Relaxed structures from a DFT study of the D022 Al3Ti(112) / 7.3 Cl atoms per nm² / D022 Al3Ti(112) junction

They can include metastable forms and reference structures, such as a clean host or a free molecule. Learned potentials proposed many of the starting structures, and made any amorphous part.

One of the parted halves (Al45Cl3Ti15), relaxed in r2SCAN with the first 24 atoms held:
63
Lattice="7.4091 0 0 -2.9722 11.0895 0 0 0 38" pbc="T T F"
Ti 3.45 0.272 6.5
Al 0.732 1.196 6.5
Al 5.424 2.12 6.5
Al 2.707 3.045 6.5
Ti -0.011 3.969 6.5
Al 4.681 4.893 6.5
Al 1.964 5.817 6.5
Al -0.754 6.741 6.5
Ti 3.938 7.665 6.5
Al 1.221 8.589 6.5
Al -1.497 9.513 6.5
Al 3.195 10.438 6.5
Al 5.18 0.403 8.786
Al 2.463 1.327 8.786
Al -0.255 2.251 8.786
Ti 4.437 3.175 8.786
Al 1.72 4.099 8.786
Al -0.998 5.023 8.786
Al 3.694 5.947 8.786
Ti 0.976 6.871 8.786
Al -1.741 7.796 8.786
Al 2.951 8.72 8.786
Al 0.233 9.644 8.786
Ti -2.484 10.568 8.786
Al 6.907 0.545 11.073
Al 4.191 1.456 11.082
Ti 1.48 2.385 11.071
Al 6.176 3.313 11.074
Al 3.455 4.235 11.076
Al 0.736 5.156 11.069
Ti 5.431 6.083 11.065
Al 2.716 7.006 11.076
Al -0.015 7.939 11.086
Al 4.677 8.851 11.085
Ti 1.968 9.775 11.082
Al -0.746 10.701 11.072
Al 1.242 0.666 13.318
Al 0.494 3.456 13.341
Al 5.183 4.361 13.349
Al -0.267 6.204 13.337
Al 1.724 8.054 13.341
Ti 5.929 1.622 13.406
Al 3.195 2.522 13.362
Ti 2.464 5.299 13.382
Al 4.428 7.146 13.35
Al 3.675 9.927 13.353
Al 0.975 10.85 13.353
Ti -1.001 8.996 13.452
Al 0.307 1.743 15.556
Al 2.212 3.56 15.641
Al 4.214 5.418 15.555
Al -1.267 7.204 15.585
Al 0.765 9.142 15.632
Al 2.662 11.007 15.604
Ti 2.961 0.763 15.653
Ti -0.509 4.451 15.66
Al 1.328 6.454 15.654
Al -2.167 10.21 15.656
Al 4.806 2.722 15.764
Ti 3.464 8.175 15.789
Cl -0.356 10.351 17.583
Cl 6.354 3.213 17.666
Cl 3.579 8.084 18.024

One of the parted halves (Al45Cl3Ti15), relaxed in r2SCAN with the first 24 atoms held:
63
Lattice="7.4091 0 0 -2.9722 11.0895 0 0 0 38" pbc="T T F"
Al 6.594 0.206 27.41
Al 3.877 1.13 27.41
Ti 1.159 2.054 27.41
Al 5.851 2.979 27.41
Al 3.134 3.903 27.41
Al 0.416 4.827 27.41
Ti 5.108 5.751 27.41
Al 2.391 6.675 27.41
Al -0.327 7.599 27.41
Al 4.365 8.523 27.41
Ti 1.648 9.447 27.41
Al -1.07 10.372 27.41
Al 0.915 0.337 29.696
Ti 5.607 1.261 29.696
Al 2.89 2.185 29.696
Al 0.172 3.109 29.696
Al 4.864 4.033 29.696
Ti 2.146 4.957 29.696
Al -0.571 5.881 29.696
Al 4.121 6.805 29.696
Al 1.403 7.73 29.696
Ti -1.314 8.654 29.696
Al 3.378 9.578 29.696
Al 0.66 10.502 29.696
Cl 2.529 4.562 18.177
Cl 5.233 7.631 18.539
Cl 6.502 2.208 18.609
Ti 2.624 4.443 20.412
Ti 6.091 0.776 20.537
Al 4.75 6.12 20.467
Ti -0.866 8.136 20.52
Al 1.208 9.917 20.475
Al 3.429 1.635 20.605
Al 0.857 2.398 20.564
Al 5.333 3.496 20.577
Al -0.055 5.364 20.637
Al 1.824 7.213 20.598
Al 3.856 9.146 20.611
Al -1.541 10.848 20.582
Ti 3.631 7.329 22.722
Al 0.424 0.842 22.84
Ti -0.31 3.614 22.774
Al 1.657 5.476 22.842
Al -1.064 6.408 22.838
Al 0.892 8.259 22.842
Al -1.809 9.181 22.846
Al 5.119 1.781 22.854
Al 2.414 2.705 22.862
Al 4.372 4.564 22.863
Al 2.861 10.126 22.865
Ti 0.163 11.032 22.856
Al 4.866 0.082 25.129
Al 2.148 1.001 25.136
Al 6.836 1.92 25.118
Ti 4.121 2.854 25.119
Al 1.406 3.781 25.117
Al 6.104 4.689 25.117
Al 3.372 5.617 25.115
Ti 0.656 6.544 25.128
Al 5.356 7.466 25.115
Al 2.641 8.379 25.103
Al -0.087 9.312 25.122
Ti 4.61 10.237 25.126

One of the parted halves (Al45Cl4Ti15), relaxed in r2SCAN with the first 24 atoms held:
64
Lattice="7.4091 0 0 -2.9722 11.0895 0 0 0 38" pbc="T T F"
Ti 3.45 0.272 6.5
Al 0.732 1.196 6.5
Al 5.424 2.12 6.5
Al 2.707 3.045 6.5
Ti -0.011 3.969 6.5
Al 4.681 4.893 6.5
Al 1.964 5.817 6.5
Al -0.754 6.741 6.5
Ti 3.938 7.665 6.5
Al 1.221 8.589 6.5
Al -1.497 9.513 6.5
Al 3.195 10.438 6.5
Al 5.18 0.403 8.786
Al 2.463 1.327 8.786
Al -0.255 2.251 8.786
Ti 4.437 3.175 8.786
Al 1.72 4.099 8.786
Al -0.998 5.023 8.786
Al 3.694 5.947 8.786
Ti 0.976 6.871 8.786
Al -1.741 7.796 8.786
Al 2.951 8.72 8.786
Al 0.233 9.644 8.786
Ti -2.484 10.568 8.786
Al 6.904 0.544 11.071
Al 4.191 1.456 11.076
Ti 1.473 2.391 11.077
Al 6.172 3.315 11.084
Al 3.445 4.243 11.083
Al 0.731 5.156 11.085
Ti 5.432 6.08 11.065
Al 2.716 7.006 11.077
Al -0.014 7.932 11.078
Al 4.68 8.846 11.074
Ti 1.966 9.77 11.071
Al -0.75 10.701 11.069
Al 1.239 0.672 13.319
Al 3.204 2.516 13.331
Al 4.433 7.146 13.344
Al 1.715 8.061 13.326
Al 3.679 9.918 13.323
Al 0.972 10.842 13.334
Ti 5.922 1.609 13.41
Al 0.48 3.464 13.38
Al 5.19 4.361 13.355
Ti 2.46 5.298 13.444
Al -0.261 6.21 13.362
Ti -1 8.999 13.423
Ti 2.96 0.755 15.639
Al 0.291 1.726 15.58
Al 2.245 3.523 15.645
Al 4.24 5.425 15.553
Al -1.262 7.242 15.576
Al 0.755 9.121 15.629
Al -2.163 10.204 15.63
Al 2.667 10.969 15.556
Ti -0.491 4.464 15.736
Al 1.337 6.488 15.705
Al 4.821 2.725 15.752
Ti 3.466 8.183 15.77
Cl 6.257 2.878 17.63
Cl 1.25 4.97 17.569
Cl -0.323 10.389 17.582
Cl 3.539 8.066 18.007

One of the parted halves (Al45Cl2Ti15), relaxed in r2SCAN with the first 24 atoms held:
62
Lattice="7.4091 0 0 -2.9722 11.0895 0 0 0 38" pbc="T T F"
Al 6.594 0.206 27.41
Al 3.877 1.13 27.41
Ti 1.159 2.054 27.41
Al 5.851 2.979 27.41
Al 3.134 3.903 27.41
Al 0.416 4.827 27.41
Ti 5.108 5.751 27.41
Al 2.391 6.675 27.41
Al -0.327 7.599 27.41
Al 4.365 8.523 27.41
Ti 1.648 9.447 27.41
Al -1.07 10.372 27.41
Al 0.915 0.337 29.696
Ti 5.607 1.261 29.696
Al 2.89 2.185 29.696
Al 0.172 3.109 29.696
Al 4.864 4.033 29.696
Ti 2.146 4.957 29.696
Al -0.571 5.881 29.696
Al 4.121 6.805 29.696
Al 1.403 7.73 29.696
Ti -1.314 8.654 29.696
Al 3.378 9.578 29.696
Al 0.66 10.502 29.696
Cl 2.745 4.8 18.184
Cl -1.252 8.148 18.218
Ti 2.642 4.464 20.398
Ti -0.863 8.133 20.431
Al 0.779 2.459 20.506
Al 5.428 3.387 20.546
Al 1.234 9.901 20.491
Ti 6.095 0.741 20.638
Al 3.462 1.639 20.554
Al -0.004 5.337 20.604
Al 4.854 6.01 20.617
Al 1.825 7.211 20.621
Al 3.841 9.136 20.607
Al -1.622 10.899 20.606
Ti 3.638 7.317 22.721
Al 2.401 2.703 22.818
Ti -0.307 3.632 22.838
Al 4.386 4.519 22.842
Al 1.682 5.464 22.844
Al -1.814 9.173 22.839
Ti 0.151 11.024 22.811
Al 0.403 0.866 22.857
Al 5.098 1.794 22.87
Al -1.031 6.398 22.859
Al 0.899 8.27 22.851
Al 2.868 10.125 22.858
Al 4.864 0.079 25.131
Al 2.146 0.999 25.119
Al 6.832 1.924 25.131
Ti 4.119 2.855 25.12
Al 1.411 3.779 25.114
Al 6.102 4.692 25.133
Al 3.375 5.616 25.11
Ti 0.656 6.544 25.119
Al 5.352 7.471 25.115
Al 2.642 8.38 25.104
Al -0.091 9.312 25.121
Ti 4.609 10.238 25.129

One of the parted halves (Al45Cl2Ti15), relaxed in r2SCAN with the first 24 atoms held:
62
Lattice="7.4091 0 0 -2.9722 11.0895 0 0 0 38" pbc="T T F"
Ti 3.45 0.272 6.5
Al 0.732 1.196 6.5
Al 5.424 2.12 6.5
Al 2.707 3.045 6.5
Ti -0.011 3.969 6.5
Al 4.681 4.893 6.5
Al 1.964 5.817 6.5
Al -0.754 6.741 6.5
Ti 3.938 7.665 6.5
Al 1.221 8.589 6.5
Al -1.497 9.513 6.5
Al 3.195 10.438 6.5
Al 5.18 0.403 8.786
Al 2.463 1.327 8.786
Al -0.255 2.251 8.786
Ti 4.437 3.175 8.786
Al 1.72 4.099 8.786
Al -0.998 5.023 8.786
Al 3.694 5.947 8.786
Ti 0.976 6.871 8.786
Al -1.741 7.796 8.786
Al 2.951 8.72 8.786
Al 0.233 9.644 8.786
Ti -2.484 10.568 8.786
Al 6.912 0.542 11.092
Al 4.19 1.46 11.08
Ti 1.482 2.386 11.066
Al 6.177 3.311 11.071
Al 3.45 4.243 11.087
Al 0.733 5.154 11.082
Ti 5.432 6.084 11.07
Al 2.711 7.012 11.086
Al -0.003 7.926 11.074
Al 4.676 8.853 11.081
Ti 1.972 9.775 11.071
Al -0.741 10.698 11.06
Al 1.265 0.646 13.321
Al 0.503 3.451 13.347
Al 5.193 4.339 13.325
Al 4.428 7.151 13.345
Al 1.001 10.816 13.332
Ti 5.935 1.614 13.445
Al 3.202 2.52 13.367
Ti 2.457 5.316 13.435
Al -0.279 6.215 13.363
Al 1.707 8.068 13.391
Ti -1.004 8.989 13.351
Al 3.688 9.909 13.389
Al 4.263 5.403 15.519
Ti 2.969 0.782 15.562
Al 0.348 1.695 15.558
Al 2.229 3.556 15.639
Al -1.278 7.264 15.643
Al 0.677 9.191 15.612
Ti -0.504 4.441 15.67
Al 1.303 6.458 15.743
Ti 3.44 8.133 15.699
Al -2.081 10.105 15.733
Al 2.637 10.958 15.658
Al 4.823 2.703 15.815
Cl 6.352 3.279 17.704
Cl 2.814 6.998 17.701

One of the parted halves (Al45Cl4Ti15), relaxed in r2SCAN with the first 24 atoms held:
64
Lattice="7.4091 0 0 -2.9722 11.0895 0 0 0 38" pbc="T T F"
Al 6.594 0.206 27.41
Al 3.877 1.13 27.41
Ti 1.159 2.054 27.41
Al 5.851 2.979 27.41
Al 3.134 3.903 27.41
Al 0.416 4.827 27.41
Ti 5.108 5.751 27.41
Al 2.391 6.675 27.41
Al -0.327 7.599 27.41
Al 4.365 8.523 27.41
Ti 1.648 9.447 27.41
Al -1.07 10.372 27.41
Al 0.915 0.337 29.696
Ti 5.607 1.261 29.696
Al 2.89 2.185 29.696
Al 0.172 3.109 29.696
Al 4.864 4.033 29.696
Ti 2.146 4.957 29.696
Al -0.571 5.881 29.696
Al 4.121 6.805 29.696
Al 1.403 7.73 29.696
Ti -1.314 8.654 29.696
Al 3.378 9.578 29.696
Al 0.66 10.502 29.696
Cl 2.533 4.546 18.191
Cl 6.408 2.236 18.614
Cl 4.843 7.637 18.623
Cl -0.198 9.768 18.577
Ti 2.616 4.438 20.427
Al 1.261 9.897 20.447
Al 4.746 6.132 20.489
Ti -0.838 8.156 20.461
Ti 6.095 0.778 20.558
Al 3.415 1.655 20.642
Al 0.837 2.416 20.565
Al 5.329 3.501 20.568
Al -0.064 5.38 20.623
Al 1.842 7.198 20.641
Al 3.837 9.102 20.557
Al -1.614 10.895 20.61
Ti -0.325 3.622 22.774
Al -1.065 6.412 22.834
Ti 3.624 7.323 22.751
Al 0.894 8.26 22.84
Al -1.806 9.159 22.817
Ti 0.162 11.013 22.787
Al 0.409 0.86 22.876
Al 5.112 1.78 22.863
Al 2.404 2.704 22.874
Al 4.369 4.56 22.87
Al 1.65 5.476 22.852
Al 2.879 10.107 22.867
Al 4.865 0.077 25.12
Al 2.152 0.989 25.126
Al 6.834 1.921 25.127
Ti 4.118 2.852 25.126
Al 1.405 3.777 25.123
Al 6.098 4.69 25.118
Al 3.368 5.617 25.119
Ti 0.652 6.543 25.131
Al 5.353 7.466 25.111
Al 2.639 8.379 25.113
Al -0.088 9.308 25.112
Ti 4.611 10.231 25.12

One of the parted halves (Al45Cl3Ti15), relaxed in r2SCAN with the first 24 atoms held:
63
Lattice="7.4091 0 0 -2.9722 11.0895 0 0 0 38" pbc="T T F"
Ti 3.45 0.272 6.5
Al 0.732 1.196 6.5
Al 5.424 2.12 6.5
Al 2.707 3.045 6.5
Ti -0.011 3.969 6.5
Al 4.681 4.893 6.5
Al 1.964 5.817 6.5
Al -0.754 6.741 6.5
Ti 3.938 7.665 6.5
Al 1.221 8.589 6.5
Al -1.497 9.513 6.5
Al 3.195 10.438 6.5
Al 5.18 0.403 8.786
Al 2.463 1.327 8.786
Al -0.255 2.251 8.786
Ti 4.437 3.175 8.786
Al 1.72 4.099 8.786
Al -0.998 5.023 8.786
Al 3.694 5.947 8.786
Ti 0.976 6.871 8.786
Al -1.741 7.796 8.786
Al 2.951 8.72 8.786
Al 0.233 9.644 8.786
Ti -2.484 10.568 8.786
Al 6.909 0.532 11.061
Al 4.191 1.451 11.067
Ti 1.475 2.385 11.07
Al 6.172 3.311 11.074
Al 3.444 4.244 11.094
Al 0.729 5.157 11.082
Ti 5.429 6.079 11.069
Al 2.713 7.006 11.081
Al -0.019 7.934 11.079
Al 4.678 8.842 11.079
Ti 1.964 9.769 11.078
Al -0.751 10.703 11.078
Ti 5.922 1.591 13.34
Al 3.225 2.497 13.332
Al 1.713 8.06 13.332
Al 3.672 9.918 13.335
Al 0.967 10.842 13.342
Al 1.224 0.691 13.357
Al 0.485 3.442 13.35
Al 5.194 4.364 13.354
Al -0.259 6.215 13.358
Al 4.428 7.147 13.355
Ti -1.013 9.009 13.422
Ti 2.455 5.294 13.475
Al 0.217 1.776 15.613
Al 2.23 3.477 15.585
Al 4.262 5.411 15.599
Al -1.269 7.26 15.561
Al 0.754 9.127 15.616
Al -2.179 10.224 15.636
Al 2.656 10.988 15.593
Ti 2.967 0.758 15.66
Al 4.878 2.706 15.72
Ti -0.457 4.487 15.677
Al 1.335 6.504 15.729
Ti 3.461 8.18 15.784
Cl -0.431 10.425 17.589
Cl 0.848 4.993 17.661
Cl 3.553 8.058 18.02

One of the parted halves (Al45Cl3Ti15), relaxed in r2SCAN with the first 24 atoms held:
63
Lattice="7.4091 0 0 -2.9722 11.0895 0 0 0 38" pbc="T T F"
Al 6.594 0.206 27.41
Al 3.877 1.13 27.41
Ti 1.159 2.054 27.41
Al 5.851 2.979 27.41
Al 3.134 3.903 27.41
Al 0.416 4.827 27.41
Ti 5.108 5.751 27.41
Al 2.391 6.675 27.41
Al -0.327 7.599 27.41
Al 4.365 8.523 27.41
Ti 1.648 9.447 27.41
Al -1.07 10.372 27.41
Al 0.915 0.337 29.696
Ti 5.607 1.261 29.696
Al 2.89 2.185 29.696
Al 0.172 3.109 29.696
Al 4.864 4.033 29.696
Ti 2.146 4.957 29.696
Al -0.571 5.881 29.696
Al 4.121 6.805 29.696
Al 1.403 7.73 29.696
Ti -1.314 8.654 29.696
Al 3.378 9.578 29.696
Al 0.66 10.502 29.696
Cl 5.842 0.813 18.197
Cl -0.795 8.376 18.179
Cl 1.103 4.072 18.606
Ti 6.076 0.741 20.425
Ti -0.823 8.154 20.407
Al 0.776 2.436 20.489
Ti 2.602 4.436 20.545
Al 4.701 6.157 20.514
Al 3.381 1.695 20.62
Al 5.294 3.498 20.601
Al -0.059 5.4 20.589
Al 1.948 7.129 20.578
Al 3.934 9.058 20.617
Al 1.369 9.749 20.623
Al -1.6 10.902 20.62
Ti -0.318 3.635 22.747
Al 5.119 1.78 22.842
Al 2.395 2.719 22.848
Al 1.663 5.479 22.849
Ti 3.642 7.341 22.834
Al 0.923 8.226 22.85
Ti 0.181 11.017 22.773
Al 0.426 0.864 22.862
Al 4.359 4.554 22.852
Al -1.079 6.415 22.858
Al -1.781 9.169 22.855
Al 2.913 10.102 22.871
Al 4.865 0.083 25.122
Al 2.156 0.994 25.118
Al 6.833 1.92 25.119
Ti 4.122 2.849 25.127
Al 1.408 3.774 25.119
Al 6.105 4.685 25.111
Al 3.376 5.619 25.121
Ti 0.661 6.545 25.117
Al 5.356 7.478 25.122
Al 2.642 8.392 25.134
Al -0.084 9.316 25.116
Ti 4.609 10.247 25.124

One of the parted halves (Al45Cl2Ti15), relaxed in r2SCAN with the first 24 atoms held:
62
Lattice="7.4091 0 0 -2.9722 11.0895 0 0 0 38" pbc="T T F"
Ti 3.45 0.272 6.5
Al 0.732 1.196 6.5
Al 5.424 2.12 6.5
Al 2.707 3.045 6.5
Ti -0.011 3.969 6.5
Al 4.681 4.893 6.5
Al 1.964 5.817 6.5
Al -0.754 6.741 6.5
Ti 3.938 7.665 6.5
Al 1.221 8.589 6.5
Al -1.497 9.513 6.5
Al 3.195 10.438 6.5
Al 5.18 0.403 8.786
Al 2.463 1.327 8.786
Al -0.255 2.251 8.786
Ti 4.437 3.175 8.786
Al 1.72 4.099 8.786
Al -0.998 5.023 8.786
Al 3.694 5.947 8.786
Ti 0.976 6.871 8.786
Al -1.741 7.796 8.786
Al 2.951 8.72 8.786
Al 0.233 9.644 8.786
Ti -2.484 10.568 8.786
Al 6.906 0.541 11.092
Al 4.183 1.46 11.093
Ti 1.481 2.376 11.072
Al 6.176 3.302 11.068
Al 3.447 4.232 11.084
Al 0.731 5.146 11.072
Ti 5.424 6.074 11.066
Al 2.709 7.009 11.08
Al -0.008 7.924 11.074
Al 4.683 8.844 11.065
Ti 1.965 9.778 11.069
Al -0.753 10.705 11.085
Al 0.51 3.419 13.334
Al 5.2 4.346 13.317
Al -0.262 6.205 13.345
Al 4.44 7.14 13.337
Al 3.705 9.882 13.325
Al 0.953 10.83 13.347
Al 1.229 0.68 13.388
Ti 5.9 1.584 13.449
Al 3.205 2.527 13.409
Ti 2.461 5.319 13.411
Al 1.71 8.063 13.379
Ti -1.008 8.98 13.366
Al 2.135 3.629 15.613
Ti -0.494 4.482 15.564
Al 4.276 5.379 15.561
Al -1.249 7.241 15.615
Al 0.702 9.151 15.595
Al 2.703 10.852 15.552
Ti 3.011 0.787 15.705
Al 0.245 1.782 15.663
Ti 3.453 8.135 15.671
Al -2.077 10.137 15.705
Al 4.865 2.766 15.807
Al 1.336 6.431 15.764
Cl 4.134 1.383 17.735
Cl 2.882 6.965 17.684

One of the parted halves (Al45Cl4Ti15), relaxed in r2SCAN with the first 24 atoms held:
64
Lattice="7.4091 0 0 -2.9722 11.0895 0 0 0 38" pbc="T T F"
Al 6.594 0.206 27.41
Al 3.877 1.13 27.41
Ti 1.159 2.054 27.41
Al 5.851 2.979 27.41
Al 3.134 3.903 27.41
Al 0.416 4.827 27.41
Ti 5.108 5.751 27.41
Al 2.391 6.675 27.41
Al -0.327 7.599 27.41
Al 4.365 8.523 27.41
Ti 1.648 9.447 27.41
Al -1.07 10.372 27.41
Al 0.915 0.337 29.696
Ti 5.607 1.261 29.696
Al 2.89 2.185 29.696
Al 0.172 3.109 29.696
Al 4.864 4.033 29.696
Ti 2.146 4.957 29.696
Al -0.571 5.881 29.696
Al 4.121 6.805 29.696
Al 1.403 7.73 29.696
Ti -1.314 8.654 29.696
Al 3.378 9.578 29.696
Al 0.66 10.502 29.696
Cl 2.523 4.541 18.191
Cl 6.397 2.227 18.61
Cl 4.842 7.644 18.625
Cl -0.2 9.776 18.579
Ti 2.617 4.44 20.427
Al 4.746 6.134 20.489
Ti -0.836 8.158 20.461
Al 1.264 9.898 20.45
Ti 6.098 0.779 20.556
Al 3.417 1.654 20.642
Al 0.841 2.417 20.566
Al 5.329 3.502 20.568
Al -0.063 5.382 20.62
Al 1.844 7.199 20.642
Al 3.839 9.104 20.557
Al -1.611 10.896 20.61
Ti -0.324 3.624 22.771
Al -1.063 6.414 22.833
Ti 3.626 7.325 22.751
Al 0.895 8.262 22.841
Al -1.803 9.161 22.817
Ti 0.164 11.015 22.789
Al 0.411 0.862 22.877
Al 5.113 1.782 22.864
Al 2.407 2.706 22.874
Al 4.37 4.562 22.871
Al 1.652 5.478 22.852
Al 2.881 10.109 22.866
Al 4.867 0.078 25.12
Al 2.154 0.99 25.126
Al 6.835 1.922 25.127
Ti 4.119 2.853 25.126
Al 1.406 3.777 25.122
Al 6.099 4.691 25.117
Al 3.368 5.617 25.119
Ti 0.653 6.543 25.131
Al 5.354 7.467 25.111
Al 2.64 8.38 25.113
Al -0.087 9.309 25.112
Ti 4.613 10.232 25.119

One of the parted halves (Al45Cl4Ti15), relaxed in r2SCAN with the first 24 atoms held:
64
Lattice="7.4091 0 0 -2.9722 11.0895 0 0 0 38" pbc="T T F"
Ti 3.45 0.272 6.5
Al 0.732 1.196 6.5
Al 5.424 2.12 6.5
Al 2.707 3.045 6.5
Ti -0.011 3.969 6.5
Al 4.681 4.893 6.5
Al 1.964 5.817 6.5
Al -0.754 6.741 6.5
Ti 3.938 7.665 6.5
Al 1.221 8.589 6.5
Al -1.497 9.513 6.5
Al 3.195 10.438 6.5
Al 5.18 0.403 8.786
Al 2.463 1.327 8.786
Al -0.255 2.251 8.786
Ti 4.437 3.175 8.786
Al 1.72 4.099 8.786
Al -0.998 5.023 8.786
Al 3.694 5.947 8.786
Ti 0.976 6.871 8.786
Al -1.741 7.796 8.786
Al 2.951 8.72 8.786
Al 0.233 9.644 8.786
Ti -2.484 10.568 8.786
Al 6.903 0.543 11.071
Al 4.19 1.455 11.076
Ti 1.472 2.39 11.077
Al 6.171 3.314 11.084
Al 3.444 4.242 11.083
Al 0.73 5.155 11.085
Ti 5.431 6.079 11.065
Al 2.716 7.005 11.077
Al -0.015 7.932 11.078
Al 4.678 8.845 11.074
Ti 1.965 9.769 11.071
Al -0.751 10.7 11.069
Al 1.237 0.669 13.32
Al 3.202 2.514 13.33
Al 4.432 7.144 13.344
Al 1.714 8.06 13.325
Al 3.678 9.917 13.325
Al 0.971 10.84 13.333
Ti 5.919 1.608 13.41
Al 0.478 3.462 13.378
Al 5.188 4.36 13.356
Ti 2.458 5.297 13.444
Al -0.262 6.208 13.362
Ti -1.001 8.998 13.424
Ti 2.959 0.754 15.637
Al 0.288 1.725 15.579
Al 2.243 3.52 15.642
Al 4.238 5.424 15.553
Al -1.264 7.24 15.575
Al 0.755 9.12 15.624
Al -2.161 10.202 15.638
Al 2.667 10.968 15.559
Ti -0.492 4.463 15.736
Al 1.335 6.487 15.703
Al 4.82 2.724 15.751
Ti 3.465 8.182 15.769
Cl 6.255 2.878 17.629
Cl 1.243 4.975 17.57
Cl -0.346 10.392 17.582
Cl 3.544 8.073 18.006

One of the parted halves (Al45Cl2Ti15), relaxed in r2SCAN with the first 24 atoms held:
62
Lattice="7.4091 0 0 -2.9722 11.0895 0 0 0 38" pbc="T T F"
Al 6.594 0.206 27.41
Al 3.877 1.13 27.41
Ti 1.159 2.054 27.41
Al 5.851 2.979 27.41
Al 3.134 3.903 27.41
Al 0.416 4.827 27.41
Ti 5.108 5.751 27.41
Al 2.391 6.675 27.41
Al -0.327 7.599 27.41
Al 4.365 8.523 27.41
Ti 1.648 9.447 27.41
Al -1.07 10.372 27.41
Al 0.915 0.337 29.696
Ti 5.607 1.261 29.696
Al 2.89 2.185 29.696
Al 0.172 3.109 29.696
Al 4.864 4.033 29.696
Ti 2.146 4.957 29.696
Al -0.571 5.881 29.696
Al 4.121 6.805 29.696
Al 1.403 7.73 29.696
Ti -1.314 8.654 29.696
Al 3.378 9.578 29.696
Al 0.66 10.502 29.696
Cl 6.651 1.947 18.489
Cl -0.197 9.335 18.501
Al 0.774 2.527 20.383
Ti 6.102 0.79 20.525
Al -0.013 5.362 20.538
Al 4.704 6.217 20.462
Ti -0.815 8.187 20.5
Al 1.323 9.859 20.456
Al 3.368 1.674 20.558
Al 5.248 3.537 20.638
Ti 2.628 4.449 20.633
Al 1.947 7.129 20.582
Al 3.904 9.055 20.551
Al -1.637 10.915 20.676
Al 5.095 1.78 22.849
Al 2.395 2.71 22.83
Ti -0.338 3.616 22.751
Al -1.065 6.41 22.807
Ti 3.629 7.331 22.845
Al 0.918 8.251 22.806
Al 2.905 10.105 22.833
Ti 0.168 11.004 22.762
Al 0.404 0.891 22.871
Al 4.331 4.585 22.875
Al 1.623 5.503 22.864
Al -1.803 9.169 22.851
Al 4.863 0.076 25.114
Al 2.147 0.987 25.11
Al 6.828 1.918 25.125
Ti 4.115 2.844 25.131
Al 1.407 3.77 25.116
Al 6.094 4.687 25.104
Al 3.365 5.62 25.136
Ti 0.652 6.545 25.125
Al 5.357 7.466 25.115
Al 2.628 8.393 25.123
Al -0.087 9.307 25.11
Ti 4.601 10.235 25.126
